Relaxed structures: amorphous Hf56Al24Si20 oxynitride with 50% N

A learned potential made each cell by melting and quenching, and DFT then relaxed it at 0 K.

A cell of the glass, with its volume free (Al10Hf22N30O30Si8), relaxed in r2SCAN+rVV10:
100
Lattice="10.7604 0 0 0 10.7604 0 0 0 10.7604" pbc="T T T"
O 9.736 1.25 0.005
O 1.916 8.092 0.108
Hf 10.255 3.171 0.287
Al 7.326 3.935 0.548
Hf 5.077 1.856 0.715
Hf 2.66 4.115 0.745
O 7.791 0.144 0.832
Al 1.752 1.448 0.838
N 4.661 8.087 0.793
O 4.504 10.61 0.808
O 7.447 8.092 0.885
Al 6.055 6.917 1.098
Hf 2.93 9.39 1.26
Hf 6.257 9.801 1.387
O 9.216 6.405 1.464
O 9.944 9.224 1.498
N 3.224 2.149 1.718
N 8.681 3.285 1.827
N 0.676 4.369 1.769
Hf 9.561 0.447 1.871
N 6.043 3.538 1.89
O 0.434 1.503 1.992
O 5.982 0.895 2.399
O 3.343 5.047 2.533
Hf 9.684 4.849 2.644
Hf 8.654 7.896 2.712
N 6.236 6.591 2.944
N 2.161 9.322 3.135
Hf 7.099 2.36 3.237
Hf 5.208 4.823 3.259
Al 3.558 1.917 3.506
O 0.783 6.665 3.528
N 6.939 9.084 3.503
O 8.662 0.91 3.616
Hf 1.587 4.789 3.658
O 4.946 2.918 4.17
Si 6.038 7.727 4.216
O 8.71 6.272 4.315
N 3.938 0.356 4.443
O 2.405 2.987 4.388
N 9.552 8.888 4.372
Si 3.24 9.579 4.4
O 4.523 8.377 4.518
N 10.44 4.382 4.611
Hf 0.816 8.299 4.559
N 7.551 3.756 4.771
Hf 8.014 10.228 4.871
O 6.577 1.073 5.212
Si 8.855 4.724 5.179
O 4.779 5.269 5.207
Si 5.017 0.65 5.718
O 2.065 5.272 5.666
Hf 3.593 3.877 5.789
N 6.486 7.309 5.848
N 2.448 8.939 5.788
Hf 8.794 7.419 6.207
Al 0.349 5.322 6.283
Hf 6.633 3.018 6.484
N 0.122 7.31 6.464
N 4.645 2.092 6.618
Hf 4.118 8.256 6.703
O 8.304 9.434 6.719
N 9.061 5.199 6.771
N 5.106 10.118 6.819
Si 6.385 6.552 7.41
O 6.368 4.813 7.572
O 7.593 1.942 7.703
O 2.071 1.448 7.905
N 3.467 3.866 7.941
N 0.684 4.45 7.92
Si 3.664 2.161 8.044
Si 0.71 7.791 8.015
O 2.21 7.031 8.083
N 4.896 6.839 8.214
N 7.748 7.272 8.228
Al 9.595 4.227 8.279
Al 7.827 9.137 8.426
O 1.091 9.392 8.399
Al 0.93 2.694 8.55
Al 2.249 5.216 8.47
Si 5.094 10.46 8.535
O 9.927 2.467 8.649
O 3.746 9.334 8.734
Al 2.391 10.634 8.964
N 4.208 1.034 9.178
Hf 5.075 4.873 9.31
N 10.413 7.409 9.342
O 9.172 9.926 9.302
N 6.575 10.202 9.251
Hf 8.108 1.034 9.51
Hf 3.592 7.497 9.881
N 9.037 4.581 10.014
N 3.133 5.551 10.084
Hf 8.629 6.548 10.155
O 6.888 2.457 10.337
N 1.448 2.853 10.335
Hf 0.068 9.207 10.325
O 4.385 3.463 10.498
N 6.545 5.588 10.658
N 1.732 10.621 10.708

A cell of the glass, with its volume free (Al9Hf22N29O30Si8), relaxed in r2SCAN+rVV10:
98
Lattice="10.5751 0 0 0 10.5751 0 0 0 10.5751" pbc="T T T"
Hf 6.73 8.082 0.042
O 4.438 0.012 0.114
N 7.01 4.34 0.499
O 1.16 4.264 0.57
Hf 0.057 0.502 0.688
N 3.852 3.7 0.853
Hf 9.946 5.337 0.944
Si 3.189 10.007 0.99
Hf 1.404 7.756 1.14
Hf 4.74 1.932 1.181
O 8.825 0.721 1.281
O 2.744 6.053 1.367
N 5.605 6.479 1.363
Si 2.486 4.379 1.547
N 8.347 6.589 1.452
Si 7.583 3.358 1.736
O 9.246 3.467 1.702
O 10.521 9.12 1.702
Si 6.988 5.66 1.785
O 7.424 9 1.768
N 3.344 8.568 2.036
N 6.595 2.077 2.133
N 3.146 0.722 2.153
Al 4.093 6.783 2.306
O 0.529 1.491 2.402
N 0.341 6.531 2.495
Hf 7.475 0.252 2.712
Hf 9.105 8.101 2.687
N 2.206 3.677 3.092
N 7.271 4.53 3.075
Al 2.016 1.755 3.396
Hf 9.853 2.686 3.625
O 4.733 2.95 3.662
Hf 3.827 9.911 3.728
N 4.065 5.696 3.784
N 5.761 10.207 3.889
Al 6.471 3.041 3.958
O 8.42 9.559 4.006
Si 3.593 4.074 4.06
Si 0.292 6.183 4.174
N 8.09 1.889 4.389
N 10.066 4.642 4.535
O 6.906 7.064 4.56
N 9.621 7.243 4.671
O 2.923 0.789 4.785
N 0.718 2.143 4.946
Hf 8.034 5.458 4.992
Hf 6.789 8.936 5.147
O 3.757 8.407 5.171
O 0.226 9.669 5.184
N 1.635 6.344 5.323
Al 3.576 6.573 5.251
N 3.167 3.679 5.728
N 6.719 3.862 5.721
Si 9.894 8.485 5.809
Al 0.198 0.681 5.87
Hf 1.071 4.038 5.941
O 8.419 8.851 6.43
Hf 7.526 1.946 6.499
Hf 3.166 1.496 6.729
N 4.559 6.107 6.766
O 9.339 0.93 6.874
Hf 5.023 4.044 6.894
O 5.823 8.486 6.905
Al 4.079 8.78 6.917
O 5.227 1.95 7.02
O 8.326 5.89 6.99
Si 1.371 6.886 6.971
O 6.887 0.207 7.243
O 1.301 0.592 7.267
N 0.106 8.023 7.304
O 0.327 3.045 7.556
N 0.94 5.431 7.737
N 2.637 7.825 7.713
Hf 6.465 6.683 7.784
N 3.666 10.308 7.833
O 2.959 2.694 8.31
Al 10.018 1.714 8.413
O 8.283 2.502 8.444
Al 3.739 6.553 8.393
Hf 8.283 9.662 8.367
N 6.179 4.671 8.525
Hf 9.656 6.421 8.49
Hf 1.645 9.587 8.456
Hf 5.44 0.529 8.846
Hf 1.548 3.794 9.103
N 8.042 7.629 9.053
O 10.011 10.438 9.183
Al 7.638 3.895 9.34
O 3.216 5.152 9.251
N 5.196 7.108 9.398
O 9.236 4.776 9.616
N 6.832 9.904 9.713
O 0.435 2.061 9.894
O 5.606 2.167 9.935
Hf 5.035 5.047 10.329
O 0.25 6.841 10.297
N 1.856 9.645 10.528

A cell of the glass, with its volume free (Al10Hf22N30O30Si8), relaxed in r2SCAN+rVV10:
100
Lattice="10.6087 0 0 0 10.6087 0 0 0 10.6087" pbc="T T T"
O 6.417 2.526 0.175
N 2.051 8.161 0.346
N 3.865 3.191 0.422
O 8.445 3.938 0.389
Si 4.071 4.898 0.4
N 2.67 0.527 0.702
N 5.649 5.245 0.787
Hf 6.876 7.596 0.811
Si 3.479 7.547 1.091
O 8.458 1.135 1.19
N 5.638 0.059 1.296
N 2.946 5.846 1.297
Al 7.774 2.718 1.495
O 0.176 9.953 1.518
O 1.141 3.309 1.636
Hf 9.485 5.152 1.649
Hf 4.854 1.936 1.899
Hf 10.378 1.551 2.086
N 7.745 5.891 2.302
N 3.808 8.645 2.319
Al 6.13 4.967 2.547
Hf 2.314 10.081 2.488
O 9.482 7.71 2.724
N 6.395 3.106 2.75
N 9.224 3.138 2.843
O 6.797 8.24 2.783
Si 10.146 9.172 2.806
Hf 2.25 4.559 2.944
O 3.6 3.084 3.086
O 0.296 5.512 3.167
O 3.948 0.521 3.416
Hf 5.327 9.446 3.403
N 1.212 0.949 3.612
O 5.071 5.663 3.729
N 0.981 8.868 3.717
N 9.362 10.389 3.658
Hf 8.04 6.984 4.054
Al 0.877 7.099 4.063
Hf 7.748 2.935 4.325
N 2.492 6.285 4.346
N 6.8 0.715 4.542
Hf 2.752 1.946 4.6
N 1.677 3.674 4.797
Si 4.18 6.539 4.801
Si 8.172 10.343 4.846
N 4.835 8.109 4.91
Hf 10.259 4.516 5.024
N 8.024 4.962 4.955
O 10.066 6.843 5.219
O 7.679 8.792 5.175
Hf 0.522 10.294 5.24
O 9.49 2.798 5.644
Si 5.901 1.316 5.908
O 4.436 2.096 5.858
Al 2.347 5.06 5.875
O 9.156 0.247 6.126
O 2.108 0.618 6.121
O 3.991 5.592 6.219
O 1.207 8.554 6.43
N 7.015 2.494 6.514
Hf 6.053 8.496 6.634
O 5.241 10.534 6.554
N 0.714 5.167 6.756
Hf 7.304 4.728 6.949
Al 8.741 1.823 7.01
Al 0.223 7.043 6.973
N 6.519 6.567 7.093
Hf 3.571 0.636 7.598
Al 2.536 8.391 7.706
O 4.295 7.987 7.773
O 10.381 2.21 7.937
O 7.322 9.388 7.854
Al 0.052 4.019 8.083
O 9.449 7.418 8.147
N 8.952 4.745 8.172
O 1.544 7.089 8.355
O 3.065 2.322 8.58
O 6.038 4.311 8.703
N 2.669 9.896 8.745
Hf 5.302 6.492 8.803
Al 8.722 8.996 8.788
N 10.222 10.068 8.821
O 8.315 1.353 8.852
Si 9.932 1.099 9.135
N 5.18 0.658 9.188
Si 8.975 6.156 9.181
Hf 4.966 2.662 9.315
O 1.147 4.185 9.476
O 3.655 5.406 9.464
N 7.389 6.36 9.771
Hf 1.498 6.243 10.127
Hf 1.129 9.914 10.196
Al 6.983 4.595 10.266
Hf 7.134 0.329 10.437
Hf 1.91 2.561 10.435
N 0.214 1.42 10.52
N 10.109 6.165 10.503
N 7.902 9.068 10.489
Hf 4.222 9.929 10.494
N 4.875 7.816 10.607

A cell of the glass, with its volume free (Al10Hf24N32O31Si8), relaxed in r2SCAN+rVV10:
105
Lattice="10.8994 0 0 0 10.8994 0 0 0 10.8994" pbc="T T T"
Al 8.527 5.099 0.086
N 8.619 9.651 0.052
Si 8.942 2.451 0.247
N 9.97 6.153 0.511
O 1.512 10.296 0.53
N 9.743 1.099 0.992
O 7.378 6.106 1.132
O 10.736 8.7 1.097
Hf 2.927 0.642 1.249
Al 5.677 7.017 1.23
O 3.759 7.237 1.175
Hf 8.631 7.802 1.235
O 6.506 8.517 1.16
N 8.157 3.614 1.335
O 3.78 9.662 1.306
Si 8.464 10.8 1.283
Hf 2.042 8.453 1.401
N 6.948 0.595 1.484
Hf 6.019 4.357 1.475
O 3.76 4.139 1.618
Al 10.718 5.992 2.204
Hf 5.487 9.972 2.206
N 4.614 1.026 2.508
O 8.642 9.748 2.532
N 1.447 6.773 2.639
N 1.874 1.579 2.719
Hf 10.798 1.865 2.749
N 10.537 4.155 2.796
Hf 3.207 5.794 2.799
O 5.404 6.215 2.798
Si 8.831 3.894 3.001
N 9.479 7.24 3.064
Hf 6.54 1.697 3.346
Hf 10.482 9.184 3.272
N 1.708 9.388 3.36
Hf 3.565 2.621 3.487
N 5.662 3.487 3.497
O 8.626 2.319 3.597
O 5.586 8.922 3.833
N 10.54 0.272 3.921
O 2.373 4.275 3.884
N 8.161 4.976 4.065
Al 5.336 7.284 4.29
Al 0.68 4.244 4.391
N 3.576 6.764 4.624
Hf 1.731 0.189 4.732
Hf 1.864 7.854 4.867
O 0.242 2.629 4.964
Hf 9.257 6.505 4.987
N 6.135 0.969 5.172
N 3.176 1.669 5.205
O 10.661 8.41 5.191
Hf 6.56 4.57 5.327
N 0.26 5.767 5.314
Hf 9.934 1.237 5.754
N 5.998 6.459 5.781
O 2.624 9.587 5.842
O 8.377 10.528 6.025
Si 6.857 0.11 6.38
N 0.331 10.831 6.481
Hf 4.579 1.639 6.552
Hf 4.018 6.108 6.64
O 8.573 7.644 6.575
N 5.425 3.512 6.906
O 2.561 4.684 6.946
N 7.891 4.835 6.912
Al 1.105 5.851 6.882
Hf 9.931 9.251 7.021
N 2.246 7.31 7.069
O 5.547 10.297 7.177
O 7.08 1.234 7.635
N 9.375 2.301 7.689
Hf 2.189 9.383 7.84
Hf 7.295 6.567 7.897
O 3.305 0.9 8.001
Hf 7.123 3.475 8.19
O 5.104 6.472 8.307
N 0.344 5.157 8.444
Si 8.503 1.109 8.552
O 1.296 2.704 8.552
Al 10.481 3.417 8.633
Al 2.028 4.293 8.562
N 9.005 10.395 8.608
N 0.291 8.715 8.668
Si 5.248 9.799 8.806
O 6.605 8.824 8.924
N 3.832 8.906 9.024
O 1.171 0.194 9.103
Si 2.22 1.414 9.11
N 8.752 7.519 9.3
Si 8.148 9.096 9.445
O 7.601 4.999 9.461
Hf 10.827 6.828 9.662
O 5.496 0.112 9.846
O 3.138 4.775 9.771
N 7.875 1.859 9.946
Hf 3.773 6.838 9.93
O 9.926 3.482 10.324
Hf 10.766 10.054 10.286
O 1.789 7.238 10.458
N 2.851 1.948 10.563
Al 6.249 1.381 10.787
Al 3.811 3.476 10.837
N 5.587 3.071 10.864
O 5.264 5.844 10.89

A cell of the glass, with its volume free (Al9Hf22N29O30Si8), relaxed in r2SCAN+rVV10:
98
Lattice="10.5495 0 0 0 10.5495 0 0 0 10.5495" pbc="T T T"
N 6.285 5.211 0.303
N 3.686 4.492 0.391
N 0.676 5.669 0.544
N 9.633 1.451 0.737
Hf 10.211 3.638 0.836
Si 4.716 5.788 0.77
N 9.692 8.77 0.867
Si 7.723 5.709 1.124
Hf 6.546 3.116 1.252
Al 4.511 9.863 1.376
Hf 7.785 0.182 1.552
Hf 3.215 2.883 1.564
N 8.28 4.19 1.731
O 1.146 2.551 2.017
N 6.204 9.505 1.966
O 1.001 10.395 1.996
N 3.94 0.913 2.112
Si 1.207 5.584 2.182
O 7.704 6.922 2.163
O 3.324 8.871 2.215
N 4.774 6.489 2.348
Al 10.461 1.211 2.409
N 4.972 3.301 2.584
Al 6.213 7.737 2.614
N 7.283 1.803 2.694
O 1.36 7.131 2.688
O 10.474 4.701 2.763
N 2.504 4.685 2.888
Hf 10.357 8.649 2.861
Al 3.218 7.301 3.001
O 9.172 10.412 3.178
Hf 2.639 10.423 3.442
Hf 5.445 1.399 3.567
O 9.996 2.116 3.879
Hf 8.547 3.891 3.958
Hf 1.184 3.525 4.133
Hf 4.483 4.529 4.231
O 2.186 1.697 4.301
N 6.883 4.91 4.429
O 6.302 7.963 4.358
N 1.102 9.389 4.364
O 3.254 7.476 4.71
O 9.514 7.841 4.658
Al 8.753 0.854 4.773
N 4.184 10.257 4.922
O 6.906 0.381 4.994
O 10.185 4.655 5.139
N 5.029 2.654 5.2
Al 5.904 9.481 5.2
O 8.19 2.477 5.469
N 2.671 4.07 5.451
Si 10.514 8.903 5.536
Hf 6.817 6.438 5.687
O 4.863 5.908 5.853
Hf 3.35 1.632 6.049
Hf 2.687 8.734 6.081
N 9.632 10.26 6.163
Hf 10.253 6.153 6.529
N 0.868 7.862 6.548
Hf 6.534 2.212 6.567
O 6.717 8.737 6.64
O 1.983 0.091 6.718
O 8.34 5.664 6.92
Si 2.405 4.265 7.084
O 4.925 1.025 7.414
Si 4.461 6.357 7.41
Al 0.454 0.487 7.572
O 10.362 2.16 7.723
N 2.67 2.686 7.663
N 0.802 4.853 7.721
N 4.003 8.088 7.714
Hf 8.436 9.481 7.794
O 7.45 0.872 7.901
N 3.303 5.367 7.965
N 6.068 6.456 7.989
O 6.666 3.487 8.084
Al 5.833 8.257 8.112
O 9.278 7.676 8.228
Si 0.16 3.523 8.569
Hf 7.461 5.152 8.764
N 9.768 10.456 8.955
O 6.657 9.363 9.149
O 1.707 0.699 9.209
Si 2.493 2.131 9.224
Hf 5.508 0.597 9.265
Hf 8.696 1.688 9.367
N 9.248 3.741 9.435
Al 3.253 8.376 9.492
Hf 2.334 5.365 9.806
N 1.464 8.353 9.796
N 1.369 3.295 9.861
O 3.877 1.921 10.083
Hf 10.211 7.365 10.081
O 4.23 9.732 10.156
O 8.533 6.154 10.311
O 3.885 6.897 10.31
N 6.892 1.46 10.528
Hf 0.564 10.132 10.515

A cell of the glass, with its volume free (Al10Hf22N30O30Si8), relaxed in r2SCAN+rVV10:
100
Lattice="10.7053 0 0 0 10.7053 0 0 0 10.7053" pbc="T T T"
Hf 10.676 3.455 0.141
N 2.361 7.119 0.083
N 0.073 5.591 0.349
Si 3.268 0.411 0.395
O 9.522 0.103 0.622
N 1.633 10.541 0.608
O 0.026 8.2 0.749
O 7.328 9.468 0.699
N 3.381 2.11 0.809
O 2.438 4.49 1.084
Al 9.067 5.711 1.093
Si 1.611 5.943 1.104
Al 5.667 8.996 1.282
N 4.518 10.418 1.318
Si 0.255 0.441 1.454
Hf 5.334 1.669 1.516
O 6.666 3.302 1.551
Hf 9.104 8.919 1.637
N 0.527 2.143 1.733
O 8.161 7.042 1.818
Hf 1.782 8.626 1.827
N 9.127 3.978 1.852
Hf 2.563 3.054 2.639
N 1.7 6.713 2.617
N 0.076 9.953 2.672
O 6.839 0.904 2.829
Si 10.346 3.252 2.822
O 4.605 2.902 3.032
O 5.993 8.669 2.975
Hf 7.718 2.66 3.242
O 0.855 4.208 3.275
O 2.63 9.226 3.524
O 5.962 5.862 3.646
O 8.244 9.389 3.597
Hf 7.445 7.233 3.809
Al 6.512 10.15 3.942
N 9.584 2.36 4.027
N 9.618 7.269 4.02
N 2.163 1.818 4.38
Hf 5.159 4.3 4.44
N 3.064 4.433 4.481
Hf 1.798 6.11 4.525
Hf 10.148 9.21 4.483
O 4.883 0.288 4.628
Hf 2.909 10.555 4.858
N 6.796 3.006 5.04
Si 2.785 3.044 5.437
O 7.959 5.732 5.4
O 7.125 0.168 5.549
Hf 0.213 1.897 5.512
O 6.428 8.258 5.566
Al 5.799 1.463 5.723
O 0.942 7.793 5.715
N 0.431 10.636 5.71
O 0.417 5.211 5.767
O 3.439 6.844 5.783
O 4.31 2.711 5.956
Hf 9.699 6.708 5.97
O 5.451 4.966 6.479
N 9.134 8.673 6.474
Hf 8.018 4.022 6.606
Hf 5.326 6.933 6.592
O 3.018 9.703 6.608
N 1.699 3.036 6.713
Hf 7.41 9.568 7.025
N 9.644 2.749 7.074
Hf 2.399 7.941 7.295
O 5.703 1.481 7.496
Hf 10.478 9.832 7.494
Hf 0.467 4.579 7.719
N 9.176 5.445 7.758
Hf 5.006 3.603 7.955
N 8.743 0.197 8.199
O 1.256 6.321 8.245
Al 1.943 2.152 8.316
O 6.987 3.726 8.321
N 6.913 7.222 8.266
N 4.292 7.595 8.314
Si 9.685 1.666 8.414
N 0.578 0.926 8.556
N 1.069 8.818 8.692
O 3.616 2.432 8.775
Al 5.062 0.632 8.907
Si 8.351 6.46 8.888
N 6.234 9.802 8.861
Si 5.746 8.186 9.11
N 3.421 0.031 9.448
N 1.353 3.546 9.395
O 9.412 7.561 9.411
Al 1.669 10.326 9.449
N 4.382 4.798 9.571
Al 0.514 7.329 9.816
N 9.099 2.431 9.873
Al 3.916 6.57 9.935
Hf 7.763 0.22 10.059
N 6.229 1.615 10.227
Al 3.129 3.58 10.265
O 8.034 5.455 10.258
Hf 7.369 3.445 10.357
O 5.303 7.748 10.678
